Relaxed structures: amorphous SiO2/HfO2 with an oxide layer of 75% Gd and 25% Ta

Each slab has the added oxide between SiO2 below and HfO2 above. Learned potentials melted, quenched and relaxed it. DFT then relaxed only its middle, for up to 12 steps.

A slab (Gd6Hf24O110Si24Ta2), relaxed in r2SCAN:
166
Lattice="10.5 0 0 0 10.5 0 0 0 30" pbc="T T F"
O 3.967 4.629 5.448
O 3.258 1.998 5.683
O 1.226 3.705 5.739
O 4.621 7.228 5.781
Si 2.859 3.557 6.043
O 6.643 5.344 6.111
Si 5.016 5.669 6.195
O 6.356 9.007 6.445
O 9.648 1.973 6.511
O 9.304 4.615 6.491
O 8.404 7.239 6.549
O 3.869 9.921 6.5
Si 10.417 3.417 6.722
Si 4.815 8.59 6.715
O 8.76 9.915 6.672
Si 3.644 0.997 6.93
Si 8.084 5.656 6.876
Si 7.81 8.662 7.077
Si 8.967 0.831 7.46
O 5.014 1.647 7.519
O 2.965 3.715 7.654
O 4.716 5.544 7.773
O 7.546 1.38 8.018
O 2.458 1.23 8.072
O 0.539 3.223 8.24
O 4.599 8.04 8.244
O 2.336 6.853 8.428
O 8.011 5.58 8.504
Si 2.073 2.758 8.607
Si 6.07 1.26 8.666
Si 3.93 6.607 8.67
O 7.625 8.585 8.71
O 9.85 0.458 8.755
O 5.637 10.237 9.034
O 10.43 6.488 9.228
O 0.984 8.976 9.32
Si 1.233 7.391 9.496
Si 9.005 5.908 9.774
O 5.809 2.261 9.879
Si 6.611 9.193 9.856
Si 0.28 10.309 9.876
O 2.511 3.121 10.084
O 4.137 6.14 10.237
O 9.372 4.488 10.486
O 1.398 0.678 10.665
O 5.891 8.117 10.779
O 8.739 2.097 10.885
O 8.298 6.734 10.95
O 7.426 10.152 10.881
O 1.866 7.201 11.009
O 9.82 10.213 11.234
Si 5.843 2.69 11.417
Si 8.459 3.601 11.444
O 6.824 4.053 11.361
Si 3.116 6.314 11.509
Si 8.347 0.695 11.667
Si 2.759 3.315 11.652
O 4.326 2.904 11.962
O 2.612 4.885 12.014
Gd 6.515 6.589 12.039
O 6.697 1.577 12.264
O 1.599 2.538 12.443
Ta 0.61 0.906 12.476
O 4.079 6.905 12.708
O 8.721 3.74 13.016
O 9.131 0.896 13.138
O 1.59 10.475 13.594
O 5.989 3.843 14.086
Si 4.331 7.183 14.333
O 5.929 7.586 14.368
Gd 6.819 1.573 14.476
O 0.126 3.311 14.625
O 2.688 3.588 14.606
Si 9.058 3.838 14.61
O 6.838 9.995 14.713
O 3.31 8.212 15.01
O 4.667 1.731 15.228
Ta 4.521 3.673 15.168
O 8.821 5.287 15.172
O 4.061 5.833 15.191
Si 1.369 3.991 15.429
O 8.419 2.636 15.534
O 1.235 5.574 15.649
Si 6.556 8.703 15.613
Gd 3.371 10.429 15.842
O 7.906 8.152 16.298
O 1.365 0.245 16.496
Hf 2.649 6.759 16.611
Gd 9.675 6.76 16.559
O 1.099 7.881 16.639
O 5.276 9.026 16.597
Gd 10.226 1.558 16.654
O 1.27 3.25 16.862
O 4.896 3.98 16.91
O 3.425 0.038 18.189
O 2.629 5.462 18.177
O 9.738 0.078 18.309
O 3.289 7.877 18.299
Gd 1.246 9.345 18.349
O 9.944 5.245 18.379
O 6.644 10.438 18.536
O 9.989 2.69 18.608
O 6.695 5.162 18.631
O 9.802 7.91 18.565
O 6.696 2.677 18.664
O 6.61 7.922 18.721
O 3.125 2.897 18.817
Hf 4.951 9.224 18.765
Hf 1.315 3.942 18.868
Hf 5.009 3.881 18.894
Hf 8.239 9.217 18.968
Hf 8.316 4.021 19.06
O 1.354 0.309 20.043
Hf 3.138 1.292 20.036
Hf 2.984 6.663 20.015
Hf 6.595 1.263 20.119
Hf 10.067 1.288 20.126
O 4.675 5.454 20.107
Hf 6.531 6.554 20.122
Hf 10.083 6.608 20.112
O 4.831 0.149 20.289
O 1.283 5.42 20.279
O 8.351 0.139 20.431
O 1.333 7.936 20.436
O 1.22 2.739 20.541
O 8.378 5.435 20.453
O 4.744 7.953 20.495
O 4.927 2.651 20.56
O 8.354 2.691 20.59
O 8.314 7.951 20.598
O 3.071 1.545 22.2
O 6.567 1.547 22.198
O 10.066 1.545 22.195
O 3.07 6.795 22.198
O 6.564 6.796 22.2
O 10.069 6.794 22.195
O 3.071 4.072 22.391
O 6.565 4.073 22.392
O 10.07 4.07 22.39
O 3.071 9.322 22.391
O 6.566 9.324 22.39
O 10.068 9.322 22.39
Hf 1.321 2.956 22.678
Hf 4.818 2.955 22.682
Hf 8.317 2.957 22.68
Hf 1.319 8.208 22.677
Hf 4.819 8.205 22.681
Hf 8.318 8.207 22.68
Hf 3.071 0.291 23.782
Hf 6.569 0.293 23.782
Hf 10.069 0.295 23.78
Hf 3.07 5.542 23.782
Hf 6.567 5.541 23.784
Hf 10.07 5.542 23.779
O 1.316 6.836 24.149
O 8.32 6.833 24.15
O 1.315 1.588 24.152
O 4.822 1.586 24.158
O 8.321 1.586 24.155
O 1.322 4.394 24.205
O 4.817 4.392 24.213
O 8.318 4.392 24.206
O 4.819 6.835 24.156
O 1.321 9.646 24.203
O 4.819 9.643 24.209
O 8.318 9.644 24.206

A slab (Gd6Hf24O110Si24Ta2), relaxed in r2SCAN:
166
Lattice="10.5 0 0 0 10.5 0 0 0 30" pbc="T T F"
O 2.502 4.258 5.412
O 5.231 5.897 5.634
O 10.445 3.09 5.83
Si 3.899 4.96 6.062
O 7.493 2.953 6.256
O 7.966 6.501 6.291
Si 1.437 3.488 6.425
O 4.702 3.563 6.389
Si 9.06 3.06 6.771
Si 6.396 6.218 6.778
O 0.376 6.528 6.804
O 3.147 6.063 7.034
O 2.119 2.193 7.089
Si 6.14 3.351 7.138
Si 9.309 6.097 7.174
O 9.16 4.525 7.415
O 5.918 7.503 7.634
O 6.425 4.864 7.715
Si 1.668 5.991 7.724
O 9.197 1.808 7.804
O 1.319 4.409 7.785
O 5.834 2.175 8.208
O 5.696 10.062 8.373
O 3.481 0.656 8.454
Si 2.323 1.757 8.642
O 9.209 6.753 8.622
Si 6.169 8.598 8.793
Si 5.029 0.92 8.873
O 7.749 8.847 8.985
O 0.892 1.212 9.163
O 1.892 6.64 9.204
Si 9.854 1.72 9.287
O 3.062 2.857 9.568
Si 8.711 7.754 9.76
O 9.263 0.447 10.072
O 9.666 2.961 10.301
O 5.428 8.655 10.337
O 9.985 8.531 10.389
O 5.235 0.904 10.468
Si 1.72 6.178 10.754
O 7.888 7.008 10.956
Si 2.988 3.281 11.123
O 2.164 4.649 11.08
Si 10.005 9.967 11.108
Si 5.13 9.991 11.297
O 2.826 7.221 11.397
O 7.954 4.436 11.501
O 0.312 6.306 11.464
Si 8.821 3.103 11.71
O 0.979 10.305 11.664
O 4.437 3.648 11.778
O 7.849 1.805 11.893
O 3.613 10.133 11.921
O 2.375 2.038 11.961
Si 7.582 5.884 12.104
Si 2.286 0.464 12.427
O 5.981 5.763 12.378
O 8.995 9.881 12.395
O 6.318 10.151 12.426
Si 7.738 0.417 12.733
Si 4.889 4.717 12.889
Si 3.229 7.251 12.933
O 9.723 3.245 13.04
O 3.62 5.668 13.319
O 4.537 8.146 13.302
Gd 10.359 7.006 13.419
O 8.298 6.233 13.517
O 2.069 0.379 14.02
O 2.018 7.511 13.96
O 7.926 0.7 14.283
O 5.177 3.966 14.3
O 0.526 5.107 14.527
O 7.737 3.742 14.839
Ta 9.694 3.786 14.928
Ta 4.964 8.527 15.13
Gd 2.589 5.572 15.414
Si 6.28 3.703 15.506
O 6.783 8.402 15.498
Gd 0.548 0.124 15.637
O 10.38 2.267 15.617
O 10.003 7.509 15.634
O 4.771 10.214 15.935
O 4.171 7.165 15.99
Gd 7.119 0.299 16.147
O 5.912 2.247 16.114
Gd 7.957 6.653 16.447
Gd 3.715 1.843 16.632
O 2.619 3.801 16.625
O 6.09 4.862 16.628
O 9.253 4.783 16.719
O 9.184 10.133 16.832
Si 0.473 7.459 16.942
O 1.485 8.732 16.921
O 1.885 0.753 17.205
O 1.365 6.11 17.205
O 9.838 7.51 18.142
O 7.214 0.491 18.529
O 4.146 0.569 18.531
O 4.077 3.165 18.541
Hf 2.304 4.519 18.538
O 7.469 5.83 18.512
O 7.253 8.471 18.547
O 7.472 3.287 18.629
O 3.981 5.686 18.564
Hf 2.317 9.828 18.575
O 0.435 3.541 18.692
O 4.001 8.545 18.67
Hf 9.015 9.7 18.726
Hf 9.099 4.506 18.782
Hf 5.723 4.62 18.788
Hf 5.641 9.782 19.142
O 0.464 9.399 19.224
O 9.344 0.93 19.813
O 1.881 6.143 19.838
O 2.103 0.901 19.996
Hf 3.963 1.932 20.134
Hf 7.444 1.923 20.086
Hf 0.486 2.119 20.145
Hf 3.826 7.102 20.066
Hf 7.471 7.118 20.123
Hf 0.383 7.495 20.129
O 9.338 6.008 20.178
O 5.709 6.039 20.272
O 5.693 0.766 20.519
O 5.708 3.314 20.514
O 2.295 3.383 20.506
O 9.155 3.295 20.586
O 2.283 8.508 20.594
O 5.712 8.505 20.646
O 9.014 8.554 20.587
O 0.441 2.15 22.214
O 3.938 2.15 22.215
O 7.44 2.153 22.213
O 0.442 7.401 22.216
O 3.94 7.401 22.217
O 7.443 7.402 22.216
O 0.447 4.678 22.411
O 3.945 4.677 22.41
O 7.446 4.679 22.408
O 0.445 9.927 22.41
O 3.944 9.926 22.41
O 7.445 9.928 22.407
Hf 2.195 3.562 22.7
Hf 5.695 3.564 22.698
Hf 9.195 3.564 22.698
Hf 2.194 8.813 22.702
Hf 5.694 8.814 22.699
Hf 9.194 8.814 22.7
Hf 0.445 0.899 23.798
Hf 3.945 0.9 23.799
Hf 7.446 0.9 23.797
Hf 0.447 6.149 23.801
Hf 3.947 6.147 23.801
Hf 7.447 6.149 23.8
O 2.191 2.192 24.173
O 5.692 2.194 24.169
O 9.192 2.194 24.17
O 2.198 5.001 24.225
O 5.698 5.002 24.224
O 9.196 5.002 24.224
O 2.192 7.442 24.176
O 5.693 7.443 24.172
O 9.195 7.443 24.174
O 2.196 10.251 24.224
O 5.697 10.252 24.223
O 9.195 10.252 24.224

A slab (Gd6Hf24O110Si24Ta2), relaxed in r2SCAN:
166
Lattice="10.5 0 0 0 10.5 0 0 0 29" pbc="T T F"
O 4.016 4.548 5.083
O 1.372 5.433 5.202
O 9.2 5.596 5.155
O 5.059 8.904 5.164
O 6.581 5.103 5.289
O 3.246 7.139 5.263
O 7.426 7.683 5.329
O 5.934 2.507 5.447
O 7.062 10.428 5.401
O 2.529 9.743 5.541
O 8.515 2.015 5.55
O 0.161 3.307 5.723
Si 2.9 5.617 5.67
Si 7.759 6.128 5.737
Si 5.436 4.038 5.755
Si 3.629 8.592 5.835
Si 6.535 8.962 5.83
O 0.315 0.647 5.853
Si 0.003 4.905 5.876
Si 7.073 1.446 5.981
Si 9.963 1.967 6.253
Si 1.467 10.311 6.626
O 2.956 5.472 7.296
O 7.894 6.068 7.348
O 0.84 8.974 7.345
O 5.168 4.098 7.37
O 10.377 5.223 7.475
O 3.792 8.636 7.471
O 6.391 8.9 7.469
O 7.075 1.338 7.599
O 2.117 0.875 7.7
O 5.305 6.587 7.829
O 9.82 1.981 7.873
Si 4.356 5.309 8.094
O 4.625 1.343 8.179
Si 5.158 8.145 8.212
Si 9.157 5.873 8.328
O 9.654 7.358 8.817
Si 0.134 8.647 8.758
Si 3.166 1.23 8.918
Si 6.127 1.514 8.918
O 9.922 10.067 9.098
Si 9.745 1.156 9.237
O 8.637 4.828 9.42
O 6.471 3.003 9.559
O 3.947 5.066 9.604
O 2.956 2.615 9.778
O 5.051 8.192 9.813
O 1.285 8.407 9.859
O 3.006 10.496 9.979
O 6.06 0.337 10.078
O 8.349 1.328 10.074
Si 7.465 4.097 10.265
O 0.053 1.987 10.434
Si 3.216 4.001 10.611
Si 2.047 9.485 10.82
O 6.529 5.273 10.851
Si 9.156 2.093 11.323
O 1.99 4.725 11.343
Si 4.613 8.11 11.351
O 8.333 3.466 11.504
Si 6.629 10.278 11.521
O 3.041 8.422 11.63
O 8.008 9.479 11.67
O 4.399 3.935 11.781
O 1.028 10.19 11.785
O 4.623 6.611 12.046
Si 5.473 5.141 12.069
O 5.49 9.2 12.156
O 6.574 1.05 12.574
O 9.182 1.306 12.708
Gd 2.289 6.171 12.908
Gd 9.808 9.623 12.893
O 6.155 5.008 13.479
O 0.737 7.872 13.541
Ta 7.569 1.372 14.177
O 3.341 5.164 14.583
O 8.665 2.812 14.651
O 1.37 10.16 14.831
O 8.864 0.076 14.879
O 2.927 7.831 14.891
Si 1.442 8.527 14.852
O 0.43 5.105 15.086
O 6.142 2.318 15.192
O 6.4 10.369 15.196
Gd 5.099 8.461 15.344
Gd 5.345 4.442 15.353
O 7.739 8.052 15.55
Hf 9.604 3.986 15.874
O 7.868 4.988 16.046
O 3.932 10.286 16.046
Hf 2.149 0.836 16.231
Gd 2.102 5.876 16.203
O 0.647 7.993 16.18
O 5.514 6.492 16.288
O 3.639 2.367 16.442
Hf 8.001 9.806 16.509
Hf 5.397 1.058 16.614
O 0.663 2.334 16.629
Hf 7.439 6.67 16.872
O 7.184 0.796 17.521
O 6.211 8.777 17.545
O 1.799 10.177 17.796
O 5.474 3.991 17.915
O 9.718 4.357 17.911
O 9.441 6.953 17.856
O 9.528 9.602 17.871
O 2.317 4.424 17.982
O 2.226 7.421 18.023
Ta 0.469 8.161 18.194
Hf 3.762 3.032 18.42
O 4.332 1.055 18.567
Hf 0.514 2.954 18.589
O 7.214 6.591 18.999
O 9.648 1.763 19.26
O 2.147 2.027 19.358
Hf 5.889 8.359 19.433
Hf 2.725 0.114 19.531
Hf 9.381 5.566 19.54
O 4.729 6.698 19.529
Hf 5.942 5.05 19.594
Gd 2.53 5.973 19.667
Hf 9.263 10.466 19.682
O 0.417 6.961 19.776
O 0.626 9.572 19.973
O 4.137 4.117 20.141
O 0.509 4.326 20.121
O 7.752 4.34 20.14
O 4.168 9.296 20.091
O 7.611 9.313 20.123
O 2.401 0.177 21.776
O 5.904 0.176 21.774
O 9.4 0.177 21.779
O 2.402 5.425 21.764
O 5.904 5.426 21.764
O 9.402 5.425 21.763
O 2.402 2.896 21.963
O 5.9 2.897 21.964
O 9.401 2.898 21.965
O 5.901 8.15 21.967
O 9.402 8.15 21.969
O 2.402 8.151 21.968
Hf 0.652 4.011 22.245
Hf 4.151 4.01 22.247
Hf 7.65 4.012 22.246
Hf 0.652 9.264 22.261
Hf 4.153 9.263 22.258
Hf 7.652 9.264 22.259
Hf 2.401 1.427 23.358
Hf 5.901 1.425 23.357
Hf 9.4 1.429 23.359
Hf 2.401 6.672 23.35
Hf 5.901 6.673 23.35
Hf 9.401 6.671 23.35
O 0.653 0.131 23.735
O 4.156 0.129 23.732
O 7.65 0.13 23.735
O 0.651 5.376 23.72
O 4.153 5.376 23.721
O 7.654 5.377 23.72
O 0.652 2.573 23.775
O 4.15 2.571 23.778
O 7.649 2.573 23.776
O 0.652 7.817 23.779
O 4.15 7.817 23.78
O 7.649 7.817 23.779

A slab (Gd6Hf24O110Si24Ta2), relaxed in r2SCAN:
166
Lattice="10.5 0 0 0 10.5 0 0 0 30" pbc="T T F"
O 4.233 2.712 5.537
O 6.726 3.791 5.467
O 1.91 1.123 5.927
O 9.252 4.657 5.964
O 4.84 5.424 6.131
Si 5.255 3.833 6.153
O 0.233 6.815 6.281
O 0.331 9.541 6.302
Si 3.357 1.663 6.454
Si 7.985 3.82 6.495
O 4.16 0.255 6.681
O 8.288 2.269 6.814
O 8.543 8.26 6.756
Si 10.364 5.351 6.919
Si 10.164 8.204 6.916
Si 1.011 0.326 7.028
O 1.026 4.237 7.062
O 6.202 9.382 7.155
O 4.175 7.852 7.287
Si 4.406 6.244 7.497
Si 4.647 9.438 7.534
O 10.489 1.35 7.734
O 2.946 2.609 7.735
O 5.408 3.419 7.749
Si 7.622 9.087 7.809
O 7.623 4.59 7.886
O 3.037 5.492 7.888
Si 8.918 1.454 8.052
Si 2.288 4.052 8.063
O 8.337 10.475 8.146
O 1.908 10.267 8.253
O 9.9 5.67 8.451
O 10.433 8.205 8.53
Si 6.268 4.406 8.739
O 5.475 5.844 8.706
O 4.267 9.809 9.076
O 7.386 8.302 9.194
O 8.599 2.178 9.45
Si 10.288 6.881 9.457
O 1.804 3.971 9.618
Si 2.741 10.146 9.61
O 6.5 3.676 10.136
O 1.183 6.438 10.19
O 2.743 0.979 10.512
Si 7.994 3.114 10.629
O 9.255 7.273 10.625
O 2.093 8.991 10.558
Si 8.127 8.455 10.654
Si 1.906 5.101 10.774
O 8.548 10.015 10.89
O 8.668 4.432 11.187
O 3.485 5.17 11.161
O 7.738 2.041 11.84
O 6.147 0.169 12.028
Si 7.766 0.393 12.038
O 7.304 8.002 11.953
Si 2.355 1.272 12.074
O 1.09 2.287 12.115
O 1.141 4.856 12.214
Si 1.813 8.868 12.174
O 5.396 6.549 12.318
Si 4.406 5.289 12.526
Gd 7.47 5.762 12.487
Gd 5.217 8.742 12.641
O 1.769 10.397 12.743
O 5.569 4.153 12.789
O 3.099 8.077 12.789
O 3.653 1.744 12.858
O 0.653 7.995 12.879
Si 0.77 3.52 13.101
Gd 5.639 2.051 13.413
O 8.354 0.121 13.487
O 9.757 3.583 13.671
O 3.394 5.537 13.744
Hf 1.868 6.752 14.041
O 1.753 3.369 14.393
O 5.306 9.581 14.607
O 0.205 5.819 14.672
O 7.856 5.904 14.739
Ta 9.335 4.67 15.257
Gd 8.861 9.616 15.306
O 7.823 3.331 15.469
O 5.132 2.411 15.609
O 2.43 7.758 15.632
Si 1.79 3.697 15.979
O 7.232 8.381 16.16
O 2.54 5.064 16.34
O 10.232 8.226 16.399
Ta 5.769 9.652 16.442
O 6.974 0.566 16.532
O 0.214 3.701 16.468
O 5.109 6.85 16.546
O 3.883 0.184 16.568
O 10.049 0.428 16.556
Gd 1.583 9.556 16.61
Si 4.069 1.786 16.67
O 2.596 2.45 16.695
Hf 7.023 6.378 16.695
Hf 6.843 2.783 17.017
O 8.969 5.412 17.084
Hf 3.313 6.687 17.235
O 6.466 4.654 17.809
O 4.98 2.109 18.034
O 8.384 2.395 18.23
O 2.66 8.402 18.246
O 5.477 9.172 18.262
Hf 9.575 0.627 18.416
Gd 9.811 7.446 18.374
Hf 9.889 4.021 18.547
O 0.728 5.58 18.497
O 7.489 7.096 18.539
O 0.391 2.165 18.585
O 0.489 9.546 18.556
O 3.558 5.941 19.061
O 8.38 9.65 19.122
O 8.628 4.942 19.744
O 3.068 0.61 19.811
Hf 6.773 5.453 19.826
Hf 6.63 9.046 19.833
Hf 1.893 9.258 19.94
Hf 4.723 2.06 20.023
O 3.139 3.351 19.985
Hf 1.98 5.451 20.04
Hf 1.632 2.044 20.102
O 1.012 7.376 20.402
O 5.778 0.331 20.484
O 5.798 3.737 20.458
O 0.595 3.865 20.46
O 5.964 7.249 20.539
O 0.553 0.329 20.556
O 1.878 2.07 22.133
O 7.128 2.073 22.132
O 1.876 5.561 22.134
O 7.127 5.563 22.134
O 1.874 9.062 22.13
O 7.124 9.066 22.129
O 4.6 2.063 22.333
O 9.849 2.064 22.327
O 4.598 5.561 22.334
O 9.848 5.563 22.33
O 4.596 9.059 22.327
O 9.847 9.065 22.321
Hf 0.462 0.314 22.613
Hf 5.71 0.311 22.614
Hf 0.464 3.814 22.617
Hf 5.715 3.813 22.621
Hf 0.461 7.313 22.613
Hf 5.71 7.311 22.616
Hf 3.126 2.06 23.72
Hf 8.376 2.062 23.717
Hf 3.124 5.558 23.722
Hf 8.376 5.563 23.719
Hf 3.123 9.057 23.718
Hf 8.375 9.063 23.713
O 1.828 0.315 24.087
O 4.268 0.305 24.14
O 7.079 0.317 24.086
O 9.52 0.311 24.138
O 1.831 3.813 24.095
O 4.274 3.809 24.146
O 7.082 3.816 24.096
O 9.524 3.812 24.14
O 1.827 7.31 24.089
O 4.269 7.31 24.144
O 7.08 7.318 24.088
O 9.52 7.316 24.139

A slab (Gd6Hf24O110Si24Ta2), relaxed in r2SCAN:
166
Lattice="10.5 0 0 0 10.5 0 0 0 30" pbc="T T F"
O 2.177 1.953 5.39
O 4.917 3.121 5.652
O 10.025 1.533 5.808
O 7.594 2.522 5.904
O 1.139 9.95 5.91
O 7.888 10.375 6.037
Si 1.027 1.058 6.168
Si 3.613 2.255 6.163
O 4.228 0.771 6.337
O 7.317 7.693 6.434
Si 8.544 1.323 6.453
Si 6.32 3.353 6.489
O 6.665 4.953 6.496
O 0.892 7.412 6.648
O 9.104 5.886 6.769
O 3.289 8.769 6.788
O 0.946 4.78 6.991
Si 1.653 8.799 6.957
Si 7.343 9.203 7.037
Si 7.544 6.204 7.076
Si 0.102 6.146 7.298
Si 4.272 9.977 7.306
O 5.803 9.532 7.429
O 3.107 3.1 7.463
O 1.308 1.248 7.774
O 6.145 2.661 7.967
Si 2.081 4.221 7.998
O 8.712 1.345 8.097
O 8.376 9.32 8.317
O 3.034 5.487 8.354
O 1.35 9.315 8.499
O 3.615 0.023 8.691
O 7.179 6.339 8.655
Si 2.012 0.276 8.885
O 10.498 6.438 8.878
Si 8.544 0.18 9.221
Si 6.298 2.141 9.5
O 1.258 3.995 9.479
O 4.638 6.825 9.627
O 7.106 0.754 9.865
Si 3.34 5.873 9.918
Si 6.236 6.829 9.872
O 4.817 1.877 10.078
O 9.227 4.795 10.069
Si 0.384 5.383 10.137
O 9.782 0.11 10.166
O 2.232 0.897 10.415
O 6.462 8.341 10.378
O 7.051 3.202 10.532
O 1.863 6.256 10.522
Si 7.918 4.549 10.933
Si 3.842 0.954 11.023
O 3.913 4.782 10.99
O 6.741 5.73 11.026
O 4.352 9.949 11.18
Si 5.483 8.871 11.609
Gd 2.223 3.505 11.89
O 0.331 4.961 11.899
Gd 0.192 10.23 12.104
O 4.864 7.608 12.344
O 3.802 1.862 12.356
O 6.556 9.787 12.443
O 8.335 4.369 12.499
O 9.067 8.978 12.686
O 1.059 1.8 12.765
Gd 6.952 1.593 12.867
Gd 5.092 5.562 12.939
O 9.091 1.52 12.997
Si 9.77 4.86 13.196
Si 7.726 9.138 13.478
O 1.424 9.167 13.48
O 3.453 4.121 13.615
Si 10.378 2.03 13.835
O 6.07 3.568 14.107
O 7.099 7.818 14.15
O 10.291 3.621 14.151
O 9.614 6.063 14.188
O 5.324 1.026 14.284
O 7.685 10.457 14.483
Ta 4.186 2.596 14.593
Si 1.5 8.581 14.942
O 2.288 7.184 15.038
O 0.088 1.114 15.18
O 2.596 1.912 15.188
O 5.236 5.941 15.222
O 0.019 8.415 15.742
O 4.999 9.192 15.82
O 2.276 9.767 15.894
Hf 6.324 0.224 15.973
Hf 6.355 7.51 15.983
Hf 6.256 4.273 16.067
O 4.06 3.845 16.249
O 5.617 2.136 16.44
Gd 9.844 6.192 16.372
Gd 3.242 6.08 16.535
Ta 1.506 0.971 16.569
O 7.471 5.906 16.615
O 7.535 8.995 16.617
O 8.054 3.421 16.822
O 8.258 0.875 17.102
O 1.276 5.232 17.065
Hf 9.421 9.459 17.126
O 0.123 2.51 17.423
Si 9 2.287 17.52
Hf 3.861 9.358 17.523
O 3.23 0.922 17.609
O 5.16 7.463 17.714
O 0.588 10.386 17.727
O 2.49 7.835 17.806
O 5.689 10.389 17.976
Hf 4.356 2.652 18.103
O 5.726 4.341 18.069
O 9.411 7.71 18.114
O 9.444 4.909 18.438
Hf 0.838 4.278 18.701
O 2.539 3.152 18.95
Hf 7.596 4.44 18.875
O 8.604 2.408 19.129
O 8.989 10.087 19.122
Hf 7.156 0.384 19.258
O 5.771 2.086 19.429
O 3.935 8.928 19.62
Hf 5.486 7.609 19.728
Hf 2.167 7.696 19.789
O 1.031 5.93 19.91
O 7.287 6.17 19.926
Hf 9.138 8.293 19.978
O 7.001 8.981 20.036
O 3.928 6.307 20.055
O 0.527 8.659 20.244
O 0.406 3.68 20.77
O 7.457 3.747 20.844
O 3.976 3.719 20.974
O 7.496 1.152 21.171
O 0.422 1.308 21.236
O 3.886 1.297 21.237
Hf 2.254 2.641 21.383
Hf 9.26 2.574 21.367
Hf 5.607 2.671 21.419
O 2.188 7.089 21.756
O 5.69 7.088 21.751
O 9.203 7.085 21.755
Hf 0.46 5.551 21.955
Hf 3.96 5.555 21.953
Hf 7.465 5.553 21.953
O 2.193 9.659 22.433
O 5.699 9.661 22.421
O 9.193 9.655 22.436
O 2.209 4.566 22.452
O 5.71 4.569 22.45
O 9.209 4.562 22.46
Hf 0.439 0.258 22.98
Hf 3.94 0.261 22.97
Hf 7.441 0.26 22.982
O 2.199 1.596 23.135
O 5.697 1.596 23.137
O 9.2 1.592 23.153
Hf 2.196 7.991 23.562
Hf 5.697 7.997 23.557
Hf 9.199 7.988 23.563
O 0.45 6.737 23.7
O 3.949 6.741 23.694
O 7.45 6.743 23.691
O 0.445 9.178 24.282
O 3.952 9.182 24.273
O 7.439 9.181 24.282
